Relaxed surfaces of TlSn4 (R-3m)

Miller indices refer to the conventional cell with roughly a = 4.5 Å, c = 28.1 Å. A slab's termination, or an adsorbate's site, needn't be the most stable one. Unless it was free, the lattice is the bulk crystal's, which may come from another functional.

A (0001) slab (16 Sn and 4 Tl atoms), relaxed in r2SCAN with the first 8 atoms held:
20
Lattice="4.5482 0 0 0 7.8776 0 0 0 31.0326" pbc="T T F"
Sn 2.274 1.313 13.334
Sn 0 5.252 13.334
Sn 0 0 14.446
Sn 2.274 3.939 14.446
Tl 0 2.626 16.586
Tl 2.274 6.565 16.586
Sn 2.274 1.313 18.727
Sn 0 5.252 18.727
Tl 2.223 3.932 7.379
Tl 4.495 7.868 7.379
Sn 4.504 2.619 9.27
Sn 2.228 6.558 9.272
Sn 2.231 1.307 10.444
Sn 4.503 5.245 10.444
Sn 2.32 3.912 19.944
Sn 0.046 7.851 19.944
Sn 2.898 0.978 22.141
Sn 0.624 4.916 22.142
Sn 2.931 3.584 23.277
Sn 0.657 7.523 23.277

A (0001) slab (16 Sn and 4 Tl atoms), relaxed in r2SCAN:
20
Lattice="4.5482 0 0 0 7.8776 0 0 0 33.1728" pbc="T T F"
Tl 0 0.15 7.475
Sn 0 2.673 9.351
Sn 2.274 6.721 9.369
Sn 0 5.316 10.351
Sn 2.274 1.44 10.535
Sn 0 5.29 13.256
Sn 2.274 1.318 13.409
Sn 2.274 3.987 14.39
Sn 0 7.867 14.494
Tl 0 2.683 16.569
Tl 2.274 6.508 16.604
Sn 2.274 1.324 18.679
Sn 0 5.203 18.783
Sn 0 7.873 19.763
Sn 2.274 3.901 19.917
Sn 0 7.751 22.638
Sn 2.274 3.875 22.822
Sn 0 2.47 23.804
Sn 2.274 6.518 23.822
Tl 2.274 1.163 25.698

A (10-11) slab (16 Sn and 4 Tl atoms), relaxed in r2SCAN:
20
Lattice="4.5482 0 0 -2.2741 9.4778 0 0 0 29.6043" pbc="T T F"
Sn -0.001 6.871 7.792
Sn 2.273 5.142 8.286
Tl -0.001 0.021 9.008
Sn 2.274 2.546 9.631
Sn 0.002 6.371 10.7
Sn 0 3.502 11.15
Sn 2.274 7.78 11.804
Tl 2.273 0.573 12.918
Sn -0.003 2.81 13.904
Sn 2.278 6.994 14.55
Sn 2.27 4.121 15.054
Sn 0.003 8.305 15.7
Tl 0.001 1.064 16.686
Sn 2.274 3.335 17.8
Sn 0 7.613 18.454
Sn -0.002 4.744 18.905
Sn 2.274 8.569 19.973
Tl 2.275 1.616 20.596
Sn 2.275 5.973 21.318
Sn 0.001 4.244 21.813

A (10-14) slab (20 Sn and 5 Tl atoms), relaxed in r2SCAN with the first 9 atoms held:
25
Lattice="4.5482 0 0 0 10.7557 0 0 0 29.5563" pbc="T T F"
Sn 0 0.586 11.442
Sn 2.274 2.197 12.044
Sn 0 6.635 14.075
Sn 2.274 8.247 14.677
Tl 0 0 14.778
Sn 2.274 2.509 14.879
Sn 0 4.121 15.482
Sn 2.274 8.558 17.512
Sn 0 10.17 18.115
Tl 0 5.981 7.717
Sn 2.274 3.568 7.901
Sn 0 1.993 8.617
Sn 0 9.957 8.741
Sn 2.274 8.143 8.951
Sn 2.274 4.687 10.587
Sn 0 6.345 11.186
Tl 2.274 9.064 11.801
Tl 2.274 1.691 17.755
Sn 0 4.411 18.37
Sn 2.274 6.069 18.97
Sn 2.274 2.613 20.605
Sn 0 0.798 20.815
Sn 0 8.762 20.939
Sn 2.274 7.188 21.656
Tl 0 4.775 21.839

A (01-12) slab (32 Sn and 8 Tl atoms), relaxed in r2SCAN:
40
Lattice="9.0963 0 0 0 9.7468 0 0 0 29.5728" pbc="T T F"
Tl 0 0.291 7.625
Sn 2.298 5.124 8.662
Sn 6.798 5.124 8.662
Sn 2.245 2.232 8.936
Sn 6.851 2.232 8.936
Sn 0 6.857 8.898
Sn 4.548 6.908 8.903
Sn 4.548 2.373 10.639
Sn 0 2.528 10.731
Tl 2.278 8.677 11.031
Tl 6.818 8.677 11.031
Sn 4.548 5.201 11.351
Sn 0 5.335 11.441
Sn 0 0.616 12.84
Sn 4.548 0.58 12.853
Sn 2.312 6.018 12.993
Sn 6.785 6.018 12.993
Sn 2.27 1.352 14.412
Sn 6.826 1.352 14.412
Tl 0 7.638 14.776
Tl 4.548 7.611 14.797
Sn 2.278 4.15 15.161
Sn 6.818 4.15 15.161
Sn 2.237 9.231 16.58
Sn 6.86 9.231 16.58
Sn 0 4.922 16.72
Sn 4.548 4.886 16.732
Sn 4.548 0.167 18.131
Sn 0 0.302 18.222
Tl 2.27 6.572 18.542
Tl 6.826 6.572 18.542
Sn 4.548 2.974 18.842
Sn 0 3.129 18.934
Sn 2.303 3.271 20.637
Sn 6.793 3.271 20.637
Sn 0 8.341 20.67
Sn 4.548 8.392 20.675
Sn 2.25 0.378 20.911
Sn 6.846 0.378 20.911
Tl 4.548 5.211 21.947
